Relaxed surfaces of TiW5N24Si12Na (Pmm2)

Miller indices refer to the conventional cell with roughly a = 8.7 Å, b = 11.1 Å, c = 5.0 Å. A slab's termination, or an adsorbate's site, needn't be the most stable one. Unless it was free, the lattice is the bulk crystal's, which may come from another functional.

A (010) slab (48 N, 2 Na, 24 Si, 2 Ti and 10 W atoms), relaxed in r2SCAN+rVV10:
86
Lattice="8.687 0 0 0 10.0329 0 0 0 25.8491" pbc="T T F"
Na 0 0 7.536
N 0 1.648 9.422
N 2.89 1.669 9.446
N 5.797 1.669 9.446
N 1.447 4.176 9.439
N 4.344 4.181 9.439
N 7.24 4.176 9.439
N 0 6.694 9.44
N 2.893 6.694 9.427
N 5.794 6.694 9.427
N 1.43 9.207 9.424
N 4.344 9.204 9.434
N 7.257 9.207 9.424
Si 4.344 5.858 9.937
Si 2.897 8.358 9.945
Si 5.79 8.358 9.945
Si 1.457 0.843 10.027
Si 4.344 0.84 9.96
Si 7.23 0.843 10.027
Si 0 3.348 9.974
Si 2.895 3.349 9.953
Si 5.792 3.349 9.953
Si 1.446 5.849 9.968
Si 7.241 5.849 9.968
Si 0 8.341 10.024
N 1.455 0.831 11.715
N 4.344 0.846 11.684
N 7.232 0.831 11.715
N 0 3.308 11.679
N 2.9 3.345 11.679
N 5.787 3.345 11.679
N 1.463 5.856 11.679
N 4.344 5.862 11.665
N 7.224 5.856 11.679
N 0 8.353 11.709
N 2.891 8.376 11.669
N 5.796 8.376 11.669
W 2.899 0.009 12.935
W 5.788 0.009 12.935
W 1.456 2.499 12.928
W 4.344 2.519 12.934
W 7.231 2.499 12.928
Ti 0 4.994 12.896
W 2.899 5.026 12.914
W 5.788 5.026 12.914
W 1.456 7.515 12.921
W 4.344 7.535 12.915
W 7.231 7.515 12.921
Ti 0 10.01 12.953
N 0 3.337 14.14
N 1.455 5.848 14.134
N 7.232 5.848 14.134
N 1.463 0.84 14.17
N 4.344 0.845 14.185
N 7.224 0.84 14.17
N 2.891 3.36 14.18
N 5.796 3.36 14.18
N 4.344 5.863 14.165
N 0 8.324 14.17
N 2.9 8.362 14.17
N 5.787 8.362 14.17
Si 0 3.324 15.825
Si 1.457 5.859 15.822
Si 7.23 5.859 15.822
Si 1.446 0.833 15.881
Si 4.344 0.841 15.913
Si 7.241 0.833 15.881
Si 2.897 3.342 15.904
Si 5.79 3.342 15.904
Si 4.344 5.857 15.889
Si 0 8.364 15.876
Si 2.895 8.366 15.896
Si 5.792 8.366 15.896
N 0 1.678 16.409
N 2.893 1.677 16.423
N 5.794 1.677 16.423
N 1.43 4.191 16.425
N 4.344 4.187 16.416
N 7.257 4.191 16.425
N 0 6.664 16.427
N 2.89 6.686 16.403
N 5.797 6.686 16.403
N 1.447 9.192 16.41
N 4.344 9.197 16.411
N 7.24 9.192 16.41
Na 0 5.016 18.313

A (010) slab (24 N, 1 Na, 12 Si, 1 Ti and 5 W atoms), relaxed in r2SCAN+rVV10 with the first 15 atoms held:
43
Lattice="5.0164 0 0 0 8.687 0 0 0 23.8309" pbc="T T F"
Ti 0.027 0 10.906
W 2.519 1.459 10.906
W 5.008 2.901 10.906
W 2.498 4.344 10.906
W 5.008 5.786 10.906
W 2.519 7.228 10.906
N 1.697 0 12.136
N 4.182 1.458 12.129
N 4.182 7.229 12.129
N 1.663 2.894 12.16
N 4.17 4.344 12.158
N 1.663 5.793 12.16
Si 1.685 0 13.827
Si 4.178 1.456 13.824
Si 4.178 7.231 13.824
N 3.347 0 7.449
N 3.344 2.894 7.44
N 0.835 4.344 7.44
N 3.344 5.793 7.44
N 0.837 1.446 7.451
N 0.837 7.241 7.451
Si 1.672 2.893 7.924
Si 4.177 4.344 7.921
Si 1.672 5.794 7.924
Si 1.676 0 7.958
Si 4.182 1.443 7.953
Si 4.182 7.244 7.953
N 1.697 0 9.685
N 4.177 1.465 9.683
N 1.666 2.899 9.666
N 4.172 4.344 9.663
N 1.666 5.788 9.666
N 4.177 7.222 9.683
Si 1.673 2.901 13.874
Si 4.177 4.344 13.873
Si 1.673 5.786 13.874
N 3.362 0 14.434
N 0.832 1.432 14.431
N 3.345 2.889 14.409
N 0.833 4.344 14.408
N 3.345 5.798 14.409
N 0.832 7.255 14.431
Na 5.013 0 16.308

A (100) slab (48 N, 2 Na, 24 Si, 2 Ti and 10 W atoms), relaxed in r2SCAN+rVV10 with the first 43 atoms held:
86
Lattice="5.0164 0 0 0 11.0291 0 0 0 30.7616" pbc="T T F"
W 2.498 0 11.754
N 4.17 1.252 11.754
Si 4.175 2.982 11.754
N 0.832 3.488 11.754
N 0.832 7.541 11.754
Si 4.175 8.047 11.754
N 4.17 9.777 11.754
W 5.008 0 13.196
N 1.663 1.254 13.203
Si 1.67 2.983 13.2
N 3.344 3.484 13.208
N 3.344 7.545 13.208
Si 1.67 8.046 13.2
N 1.663 9.775 13.203
W 2.519 0 14.638
N 4.182 1.223 14.639
Si 4.178 2.917 14.641
Si 4.178 8.112 14.641
N 4.182 9.806 14.639
N 0.83 3.496 14.665
N 0.83 7.533 14.665
Ti 0.027 0 16.097
N 1.697 1.229 16.097
Si 1.685 2.92 16.097
N 3.361 3.493 16.097
Na 5.001 5.515 16.097
N 3.361 7.537 16.097
Si 1.685 8.109 16.097
N 1.697 9.8 16.097
N 0.83 3.496 17.529
N 0.83 7.533 17.529
W 2.519 0 17.556
N 4.182 1.223 17.555
Si 4.178 2.917 17.553
Si 4.178 8.112 17.553
N 4.182 9.806 17.555
W 5.008 0 18.998
N 1.663 1.254 18.991
Si 1.67 2.983 18.994
N 3.344 3.484 18.986
N 3.344 7.545 18.986
Si 1.67 8.046 18.994
N 1.663 9.775 18.991
N 1.54 1.271 7.25
N 1.54 9.758 7.25
Ti 0.084 0 7.437
N 3.331 3.567 7.507
N 3.331 7.462 7.507
Na 4.565 5.515 7.639
Si 1.874 2.825 7.652
Si 1.874 8.204 7.652
W 2.444 0 8.789
N 4.118 1.215 8.803
Si 4.164 2.94 8.832
Si 4.164 8.089 8.832
N 4.118 9.814 8.803
N 0.816 3.498 8.874
N 0.816 7.531 8.874
W 4.987 0 10.279
N 1.645 1.251 10.278
Si 1.676 2.998 10.333
N 3.349 3.463 10.322
N 3.349 7.566 10.322
Si 1.676 8.031 10.333
N 1.645 9.778 10.278
W 2.478 0 20.447
Si 4.183 2.991 20.423
N 0.834 3.473 20.412
N 0.834 7.556 20.412
Si 4.183 8.038 20.423
N 4.173 1.237 20.482
N 4.173 9.792 20.482
N 1.625 1.246 21.887
Si 1.641 3.036 21.933
N 3.32 3.484 21.851
N 3.32 7.545 21.851
Si 1.641 7.993 21.933
N 1.625 9.783 21.887
W 5.008 0 21.994
Si 4.337 2.879 23.108
Si 4.337 8.15 23.108
W 2.551 0 23.257
N 0.803 3.506 23.284
N 0.803 7.523 23.284
N 3.938 1.305 23.509
N 3.938 9.724 23.509

A (111) slab (72 N, 3 Na, 36 Si, 3 Ti and 15 W atoms), relaxed in r2SCAN+rVV10 with the first 47 atoms held:
129
Lattice="10.0314 0 0 2.5086 11.8538 0 0 0 28.1755" pbc="T T F"
N 4.186 9.839 11.851
N 9.203 9.805 11.852
N 1.676 6.978 12.278
N 6.674 6.988 12.314
Si 4.178 11.446 12.489
Si 9.203 11.384 12.469
N 3.359 0.068 12.682
N 8.352 0.059 12.671
W 5 8.138 12.748
W 10.039 8.141 12.74
N 5.842 4.354 12.826
N 10.868 4.364 12.811
Si 9.196 4.833 12.998
Si 4.173 4.896 13.017
N 6.674 9.275 13.215
N 11.707 9.307 13.196
Na 5.022 1.952 13.406
N 9.197 6.445 13.624
N 4.169 6.472 13.641
Si 6.68 10.852 13.826
Si 11.705 10.915 13.834
N 3.349 11.38 14.024
N 8.348 11.397 14.015
W 2.507 7.612 14.083
W 7.527 7.603 14.106
N 3.359 3.824 14.161
N 8.352 3.838 14.159
Si 1.67 4.303 14.344
Si 6.695 4.363 14.372
N 4.169 8.747 14.537
N 9.197 8.778 14.543
N 1.677 5.914 14.974
N 6.694 5.938 14.998
Si 4.173 10.325 15.156
Si 9.196 10.384 15.185
W 10.035 7.081 15.431
N 5.842 10.853 15.385
N 10.868 10.855 15.367
N 0.84 3.305 15.513
N 5.839 3.299 15.494
Ti 5.001 7.069 15.462
Si 4.172 3.826 15.727
Si 9.196 3.774 15.69
N 6.694 8.213 15.894
N 11.708 8.247 15.893
N 9.199 5.386 16.32
N 4.166 5.396 16.356
N 5.813 6.371 7.481
N 10.816 6.375 7.482
Si 4.335 6.928 7.852
Si 9.351 6.949 7.877
N 3.925 8.54 8.019
N 8.972 8.557 8.081
N 3.314 5.928 8.825
N 8.337 5.9 8.838
W 2.587 9.683 8.757
W 7.546 9.669 8.78
Si 1.639 6.387 8.907
Si 6.648 6.405 8.921
N 3.918 11.042 8.965
N 8.972 10.987 8.996
Na 8.693 3.32 9.436
N 6.633 8.037 9.565
N 11.652 8.038 9.585
Si 1.837 0.47 9.939
Si 6.828 0.433 9.952
N 3.311 1.145 10.046
N 8.302 1.15 10.04
W 5.011 9.226 9.953
W 10.011 9.236 9.965
N 5.85 5.414 10.166
N 10.847 5.407 10.157
Si 4.18 5.873 10.335
Si 9.202 5.963 10.372
N 6.632 10.357 10.462
N 11.654 10.37 10.478
N 4.174 7.526 10.916
N 9.205 7.565 10.924
Si 4.138 0.127 11.073
Si 9.169 0.169 11.11
N 0.81 0.58 11.334
N 5.821 0.573 11.358
W 2.49 8.679 11.385
Ti 7.492 8.663 11.411
N 3.34 4.897 11.496
N 8.355 4.898 11.473
Si 1.673 5.357 11.656
Si 6.673 5.401 11.68
Si 6.686 9.808 16.506
Si 11.697 9.859 16.528
N 3.351 10.318 16.699
N 8.348 10.319 16.689
N 8.344 2.775 16.829
W 2.481 6.527 16.837
W 7.498 6.544 16.791
N 3.314 2.787 16.87
Si 6.662 3.161 17.067
Si 1.64 3.253 17.1
N 4.158 7.649 17.275
N 9.192 7.7 17.252
Na 2.233 0.379 17.589
N 6.64 4.84 17.672
N 1.579 4.866 17.765
Si 4.167 9.266 17.839
Si 9.2 9.359 17.847
N 5.828 9.811 18.013
N 10.871 9.784 18.031
N 0.811 2.193 18.12
N 5.819 2.205 18.13
Si 9.354 2.865 18.223
W 4.983 5.974 18.242
W 9.992 6.011 18.168
Si 4.384 2.964 18.255
N 1.578 7.142 18.641
N 6.633 7.191 18.591
N 9.004 4.236 19.118
N 4.01 4.226 19.234
Si 6.655 8.843 19.274
Si 11.669 8.798 19.292
W 7.556 5.524 19.376
N 3.316 9.276 19.363
N 8.333 9.29 19.353
Ti 2.658 5.523 19.516
N 8.995 6.653 20.039
N 4.019 6.653 20.145
Si 4.36 8.26 20.313
Si 9.349 8.273 20.308
N 10.819 8.809 20.724
N 5.823 8.856 20.705

A (201) slab (96 N, 4 Na, 48 Si, 4 Ti and 20 W atoms), relaxed in r2SCAN+rVV10 with the first 71 atoms held:
172
Lattice="11.0291 0 0 0 13.2711 0 0 0 28.4915" pbc="T T F"
N 3.488 1.578 11.77
N 7.541 1.578 11.77
N 1.223 6 11.782
Si 2.917 5.998 11.778
Si 8.112 5.998 11.778
N 9.806 6 11.782
W 0 10.444 11.771
N 3.484 4.429 12.315
N 7.545 4.429 12.315
N 1.229 8.867 12.336
Si 2.92 8.859 12.329
Si 8.109 8.859 12.329
N 9.8 8.867 12.336
W 0 13.269 12.311
W 0 2.838 12.861
N 3.496 7.275 12.852
N 7.533 7.275 12.852
N 1.223 11.701 12.861
Si 2.917 11.696 12.86
Si 8.112 11.696 12.86
N 9.806 11.701 12.861
N 1.254 1.257 13.41
Si 2.983 1.265 13.413
Si 8.046 1.265 13.413
N 9.775 1.257 13.41
W 0 5.679 13.413
N 3.493 10.125 13.426
N 7.537 10.125 13.426
N 1.252 4.102 13.956
Si 2.982 4.106 13.959
Si 8.047 4.106 13.959
N 9.777 4.102 13.956
W 0 8.534 13.977
N 3.496 12.943 13.97
N 7.533 12.943 13.97
N 3.484 2.525 14.514
N 7.545 2.525 14.514
N 1.254 6.948 14.502
N 9.775 6.948 14.502
Si 2.983 6.951 14.51
Si 8.046 6.951 14.51
Ti 0 11.398 14.527
Na 5.515 11.365 14.499
W 0 0.965 15.055
N 3.488 5.37 15.054
N 7.541 5.37 15.054
N 1.223 9.792 15.066
Si 2.917 9.79 15.061
Si 8.112 9.79 15.061
N 9.806 9.792 15.066
W 0 3.79 15.595
N 3.484 8.222 15.598
N 7.545 8.222 15.598
N 1.229 12.66 15.62
Si 2.92 12.651 15.612
Si 8.109 12.651 15.612
N 9.8 12.66 15.62
N 1.223 2.222 16.145
Si 2.917 2.218 16.143
Si 8.112 2.218 16.143
N 9.806 2.222 16.145
W 0 6.63 16.145
N 3.496 11.067 16.136
N 7.533 11.067 16.136
N 3.493 0.647 16.709
N 7.537 0.647 16.709
N 1.254 5.05 16.694
N 9.775 5.05 16.694
Si 2.983 5.058 16.696
Si 8.046 5.058 16.696
W 0 9.472 16.696
W 0 0.837 7.508
N 1.342 12.782 7.673
N 9.687 12.782 7.673
Ti 0 3.85 8.036
Si 2.908 12.571 8.229
Si 8.122 12.571 8.229
N 1.247 2.26 8.322
N 9.782 2.26 8.322
Si 3.025 2.343 8.398
Si 8.004 2.343 8.398
N 3.556 11.124 8.55
N 7.473 11.124 8.55
W 0 6.748 8.608
N 1.281 5.142 8.898
Si 3.063 5.088 8.942
Si 7.966 5.088 8.942
N 9.748 5.142 8.898
N 3.467 0.713 9.03
N 7.562 0.713 9.03
W 0 9.433 9.123
N 1.371 7.981 9.356
N 9.658 7.981 9.356
Si 3.097 7.875 9.504
Si 7.932 7.875 9.504
W 0 12.281 9.509
N 3.467 3.506 9.634
N 7.562 3.506 9.634
W 0 1.929 10.083
Si 3.057 10.74 10.085
Si 7.973 10.74 10.085
N 1.262 10.761 10.107
N 9.767 10.761 10.107
N 3.516 6.311 10.196
N 7.513 6.311 10.196
N 1.235 0.323 10.634
N 9.794 0.323 10.634
W 0 4.75 10.64
Si 3.004 0.332 10.682
Si 8.025 0.332 10.682
N 3.504 9.15 10.701
N 7.525 9.15 10.701
N 1.238 3.161 11.205
Si 2.997 3.167 11.236
Si 8.032 3.167 11.236
N 9.791 3.161 11.205
Ti 0 7.597 11.241
N 3.46 12.017 11.25
N 7.57 12.017 11.25
Na 5.515 7.494 11.352
N 3.433 3.478 17.177
N 7.596 3.478 17.177
N 1.213 7.888 17.249
N 9.816 7.888 17.249
Si 3.001 7.887 17.264
Si 8.029 7.887 17.264
W 0 12.367 17.277
N 3.461 6.325 17.739
N 7.568 6.325 17.739
Si 3.006 10.737 17.775
Si 8.023 10.737 17.775
N 1.223 10.772 17.792
N 9.806 10.772 17.792
Ti 0 1.983 17.949
N 3.462 9.181 18.276
N 7.567 9.181 18.276
N 1.22 0.31 18.445
N 9.81 0.31 18.445
Si 3.036 0.406 18.409
Si 7.993 0.406 18.409
W 0 4.74 18.527
N 1.251 3.278 18.823
N 9.778 3.278 18.823
N 3.479 12.029 18.839
N 7.551 12.029 18.839
Si 3.008 3.171 18.917
Si 8.022 3.171 18.917
W 0 7.609 19.002
N 3.532 1.64 19.376
N 7.497 1.64 19.376
N 1.257 6.054 19.382
N 9.772 6.054 19.382
Si 3.061 5.996 19.493
Si 7.968 5.996 19.493
W 0 10.333 19.509
N 3.578 4.441 19.843
N 7.451 4.441 19.843
N 1.268 8.894 19.902
N 9.762 8.894 19.902
Si 3.031 8.806 20.022
Si 7.998 8.806 20.022
W 0 13.049 19.977
Si 2.933 11.401 20.342
Si 8.097 11.401 20.342
Na 5.515 2.993 20.363
N 3.581 7.295 20.406
N 7.448 7.295 20.406
N 1.313 11.814 20.586
N 9.716 11.814 20.586
N 3.619 10.085 20.969
N 7.411 10.085 20.969
Na 5.515 8.316 21.463

A (211) slab (96 N, 4 Na, 48 Si, 4 Ti and 20 W atoms), relaxed in r2SCAN+rVV10 with the first 80 atoms held:
172
Lattice="12.1164 0 0 -4.1538 12.6043 0 0 0 29.2583" pbc="T T F"
N 8.415 6.096 11.759
N -3.392 12.509 11.889
W 4.843 12.592 11.931
N 2.359 8.437 11.969
Si 5.654 0.205 12.142
N 4.064 10.676 12.122
Si -2.13 6.617 12.26
N 7.344 8.737 12.29
N -0.29 2.563 12.407
W 7.966 2.623 12.448
N 1.315 11.095 12.52
N 7.195 0.718 12.627
Si 4.555 2.834 12.653
Si 8.889 9.244 12.77
N 6.302 11.413 12.824
N -1.323 5.218 12.925
N 4.436 1.116 13.041
W 6.928 5.271 12.975
Na -1.204 11.57 12.972
N 6.133 3.345 13.144
Si 3.519 5.483 13.177
N 9.421 1.451 13.324
Si 7.846 11.913 13.299
N -2.367 7.876 13.446
W 5.889 7.921 13.504
N 3.407 3.781 13.566
N 5.096 5.999 13.667
Si 2.478 8.136 13.704
Si 10.965 1.956 13.807
N 8.415 4.097 13.86
N -3.392 10.535 13.965
W 4.843 10.581 14.045
N 2.366 6.434 14.082
N 4.056 8.652 14.19
Si 1.5 10.802 14.252
Si 9.987 4.623 14.355
N 7.375 6.75 14.382
N 11.827 0.586 14.513
Ti 7.951 0.648 14.573
N 1.33 9.095 14.605
N 3.041 11.312 14.74
Si 4.607 0.865 14.779
Si 8.948 7.272 14.879
N 6.339 9.404 14.906
N 10.801 3.214 15.036
W 6.92 3.297 15.078
N 0.282 11.746 15.117
N 6.141 1.38 15.269
Si 3.577 3.514 15.289
Si 7.91 9.926 15.407
N 5.267 12.046 15.437
W 5.889 5.932 15.595
N 9.749 5.871 15.554
N 3.392 1.799 15.667
N 5.118 4.026 15.774
Si 2.478 6.142 15.8
Si 6.812 12.553 15.917
N 8.379 2.118 15.971
Na 0.872 2.274 16.119
N 8.716 8.527 16.073
W 4.851 8.58 16.123
N 2.359 4.425 16.188
N 4.056 6.653 16.291
Si 1.442 8.791 16.324
Si 9.923 2.617 16.446
N 7.344 4.76 16.472
N 7.672 11.185 16.593
N 1.33 7.09 16.713
W 3.812 11.229 16.652
N 3.019 9.307 16.815
Si 0.401 11.444 16.851
Si 8.889 5.264 16.954
N 6.339 7.406 17.007
N 10.801 1.239 17.112
W 6.92 1.286 17.193
N 0.289 9.743 17.229
N 1.979 11.96 17.337
Si 3.577 1.507 17.399
Si 7.91 7.932 17.503
N 5.299 10.058 17.529
N 8.169 2.18 7.631
Si 6.653 1.474 7.716
Si 5.555 4.317 7.838
N 2.256 12.482 7.826
W 9.031 3.857 7.859
N 5.482 2.576 8.32
N 7.223 4.756 8.279
N 10.614 2.974 8.4
Ti 7.951 6.66 8.373
Si 4.516 6.841 8.376
N 6.131 7.436 8.801
Si 3.468 9.423 8.832
N 4.444 5.16 8.91
W 6.869 9.365 8.895
N 9.486 5.493 9.004
Na 0.754 8.422 8.977
N 5.038 10.06 9.235
Si -0.152 3.195 9.372
N 3.367 7.748 9.412
W 5.88 11.876 9.39
Si 2.431 12.114 9.438
Si -1.002 6.104 9.519
N 8.455 8.204 9.546
W 9.041 1.938 9.766
N 0.8 1.972 9.845
N 2.351 10.41 9.878
N 8.203 0.061 9.972
Si 5.572 2.196 10.035
N 7.511 10.882 10.007
Si -2.02 8.705 10.084
N -0.312 4.615 10.309
W 7.975 4.655 10.321
N 5.498 0.499 10.445
N 7.2 2.714 10.492
Si 4.552 4.843 10.579
N 10.502 0.818 10.694
Si -3.058 11.269 10.655
N -1.368 7.23 10.855
W 6.939 7.289 10.85
N 4.467 3.149 10.957
N 6.162 5.361 11.039
Si 3.537 7.484 11.107
Si 0.035 1.338 11.177
N 9.448 3.447 11.204
N -2.358 9.873 11.435
Ti 5.875 9.934 11.419
N 3.427 5.789 11.485
N 5.127 7.998 11.566
Si 2.494 10.141 11.601
Si -1.065 3.984 11.749
N 9.701 3.862 17.584
N -0.683 12.419 17.75
Ti 5.9 4.004 17.858
N 5.163 2.001 17.973
Si 2.387 4.088 17.998
N 8.38 0.105 18.057
N 2.395 2.423 18.119
N 8.689 6.523 18.095
Si 6.915 10.589 18.072
N 3.964 4.826 18.338
W 4.733 6.518 18.376
Si 1.379 6.751 18.479
Si 10.011 0.631 18.557
N 7.341 2.725 18.617
N 7.671 9.184 18.644
N 1.255 5.089 18.725
N 3.032 7.321 18.854
W 3.832 9.24 18.858
Si 0.245 9.338 19.003
Si 8.947 3.366 19.112
N 6.311 5.427 19.06
N 0.235 7.698 19.244
N 6.627 11.856 19.184
N 1.908 10.02 19.324
W 2.703 11.714 19.297
Si -0.38 11.87 19.373
Si 7.922 5.925 19.649
N 5.266 8.169 19.582
N 9.752 1.922 19.678
N -0.829 10.381 19.761
W 6.033 1.747 19.86
Na -1.017 5.797 19.941
N 5.118 0.049 20.066
N 8.872 4.637 20.139
N 4.25 10.722 20.061
Si 6.903 8.595 20.181
N 7.713 7.224 20.671
Si 5.843 11.254 20.725
Si 9.009 1.211 21.054
N 7.368 1.617 21.088
N 6.629 9.875 21.211
N 5.514 12.537 21.743

A (110) slab (48 N, 2 Na, 24 Si, 2 Ti and 10 W atoms), relaxed in r2SCAN+rVV10 with the first 52 atoms held:
86
Lattice="5.0164 0 0 0 14.0394 0 0 0 31.6678" pbc="T T F"
W 5.008 7.17 11.85
N 3.344 11.7 11.97
N 4.17 9.046 12.209
Si 1.67 11.301 12.273
Si 4.178 3.984 12.52
N 1.663 6.181 12.62
N 0.83 3.515 12.86
Na 5.001 1.043 12.983
W 2.498 8.063 12.983
N 0.83 12.611 13.107
N 1.663 9.945 13.346
Si 4.178 12.141 13.446
Si 1.67 4.824 13.693
N 4.17 7.079 13.758
N 3.344 4.426 13.996
W 5.008 8.956 14.117
N 3.361 13.494 14.234
N 4.182 10.809 14.493
Si 1.685 13.044 14.588
Si 4.175 5.72 14.828
N 1.663 7.975 14.898
N 0.832 5.323 15.141
W 2.519 9.848 15.249
N 0.83 0.344 15.357
N 1.697 11.716 15.635
Si 4.178 13.943 15.734
Si 1.67 6.614 15.965
N 4.182 8.888 16.006
N 3.344 6.226 16.282
Ti 0.027 10.75 16.395
N 3.344 1.235 16.509
Si 1.67 0.847 16.825
N 4.182 12.613 16.784
Si 4.178 7.557 17.057
N 1.697 9.785 17.156
N 0.83 7.117 17.433
W 2.519 11.653 17.541
N 0.832 2.139 17.649
N 1.663 13.526 17.893
Si 4.175 1.741 17.962
Si 1.685 8.456 18.202
N 4.182 10.692 18.297
N 3.361 8.007 18.556
W 5.008 12.545 18.674
N 3.344 3.035 18.795
N 4.17 0.382 19.033
Si 1.67 2.637 19.098
Si 4.178 9.359 19.344
N 1.663 11.556 19.444
N 0.83 8.89 19.684
Na 5.001 6.418 19.808
W 2.498 13.438 19.808
N 3.338 8.236 7.418
Si 1.879 7.819 7.992
N 0.83 9.059 8.588
N 1.575 6.356 8.719
Si 4.171 8.626 8.803
Ti 0.125 5.45 9.576
N 3.349 9.92 9.724
N 4.132 7.234 9.914
Si 1.68 9.561 10.012
N 1.582 4.342 10.245
W 2.463 6.275 10.667
N 0.827 10.822 10.846
N 1.656 8.155 11.073
Si 4.176 10.412 11.14
N 4.138 5.309 11.413
Si 1.917 3.325 11.492
N 3.367 2.647 11.852
N 0.812 3.909 19.867
N 1.641 1.271 20.193
Si 4.368 3.226 20.167
Si 1.671 10.198 20.509
N 4.178 12.482 20.605
N 3.34 9.784 20.807
W 5.016 0.342 21.028
N 3.957 2.296 21.471
Si 4.183 11.065 21.632
N 1.638 13.334 21.717
N 0.833 10.674 21.932
W 2.539 1.109 22.051
Si 1.644 11.957 22.854
N 3.946 0.244 23.032
N 3.322 11.547 23.068
Si 4.34 12.798 23.686
N 0.804 12.405 24.214

A (210) slab (72 N, 3 Na, 36 Si, 3 Ti and 15 W atoms), relaxed in r2SCAN+rVV10 with the first 61 atoms held:
129
Lattice="5.0164 0 0 0 23.7072 0 0 0 29.5021" pbc="T T F"
N 4.182 1.511 11.822
N 1.663 13.339 11.842
N 1.697 4.327 12.281
N 4.17 16.202 12.272
Si 4.178 23.642 12.445
Si 1.67 11.731 12.479
Ti 0.027 3.183 12.731
N 3.344 11.262 12.654
W 2.498 15.037 12.731
N 0.83 23.112 12.68
N 0.83 6.961 12.783
N 3.344 18.811 12.808
Si 4.178 6.431 13.017
Si 1.67 18.343 12.984
N 1.697 2.039 13.182
N 4.17 13.872 13.19
N 4.182 4.855 13.64
N 1.663 16.735 13.621
Si 1.685 0.466 13.801
Si 4.175 12.262 13.824
N 0.832 11.791 14.009
N 3.361 23.641 14.011
W 2.519 3.718 14.089
N 3.344 7.483 14.143
W 5.008 15.566 14.074
N 0.83 19.357 14.159
Si 1.67 7.021 14.334
Si 4.178 18.809 14.349
N 4.182 2.58 14.536
N 1.663 14.401 14.54
Na 5.001 21.759 14.752
N 1.663 5.41 14.964
N 4.182 17.232 14.968
Si 4.178 1.002 15.155
Si 1.67 12.791 15.17
N 0.83 0.455 15.345
W 5.008 4.246 15.43
N 3.344 12.328 15.361
W 2.519 16.094 15.415
N 0.832 8.02 15.494
N 3.361 19.878 15.493
Si 4.175 7.549 15.68
Si 1.685 19.346 15.702
N 1.663 3.077 15.883
N 4.182 14.956 15.864
N 4.17 5.94 16.314
N 1.697 17.772 16.322
Si 1.67 1.469 16.52
Si 4.178 13.38 16.487
N 3.344 1 16.696
N 0.83 12.85 16.721
W 2.498 4.775 16.773
N 3.344 8.549 16.849
Ti 0.027 16.628 16.773
N 0.83 20.406 16.824
Si 1.67 8.081 17.025
Si 4.178 19.876 17.058
N 4.17 3.61 17.231
N 1.697 15.485 17.223
N 1.663 6.473 17.662
N 4.182 18.3 17.681
N 3.325 16.803 7.446
Si 1.865 16.24 7.879
N 1.557 14.629 8.144
Ti 0.098 13.521 8.698
N 0.817 17.25 8.809
N 3.3 5.578 8.851
Si 4.156 16.781 8.887
N 1.542 12.262 9.001
Si 1.852 4.895 9.202
N 1.479 3.287 9.353
N 4.107 15.118 9.539
Na 3.211 7.955 9.564
Si 1.848 10.954 9.941
N 3.295 10.178 10.018
W 2.444 13.977 9.99
W 0.118 2.144 10.121
N 3.341 17.744 10.144
N 0.825 5.927 10.15
Si 4.179 5.389 10.277
Si 1.671 17.321 10.319
N 1.481 0.824 10.353
N 4.104 12.816 10.41
N 4.15 3.779 10.876
N 1.643 15.663 10.921
Si 4.155 11.182 11.076
W 2.517 2.624 11.31
N 0.814 10.761 11.309
Si 1.873 23.206 11.293
W 4.984 14.495 11.356
N 3.364 22.592 11.422
N 3.355 6.419 11.489
N 0.825 18.286 11.478
Si 4.171 17.823 11.643
Si 1.681 5.936 11.691
Si 4.186 1.965 17.847
Si 1.68 13.926 17.83
N 0.839 1.535 18.021
N 3.337 13.364 18.023
N 0.829 9.056 18.138
W 2.494 17.164 18.138
W 0.005 5.33 18.199
Si 4.364 8.359 18.221
N 3.322 20.916 18.168
Si 1.642 20.532 18.412
N 1.644 4.135 18.568
Na 1.073 11.269 18.622
N 4.182 16.028 18.607
N 1.629 18.854 19.012
N 3.966 7.083 19.194
Si 4.182 14.398 19.163
Si 1.651 2.483 19.271
N 0.838 13.868 19.344
N 3.33 2.039 19.363
W 2.55 5.776 19.403
N 0.798 21.477 19.485
W 5.01 17.718 19.558
Si 4.338 20.81 19.567
N 1.627 16.511 19.926
N 3.955 4.668 20.09
Si 4.35 3.056 20.305
N 3.941 19.49 20.513
Si 1.644 14.873 20.606
N 0.818 2.55 20.706
N 3.319 14.401 20.688
W 2.548 18.181 20.739
N 3.939 17.053 21.459
Si 4.334 15.442 21.634
N 0.788 14.877 22.028
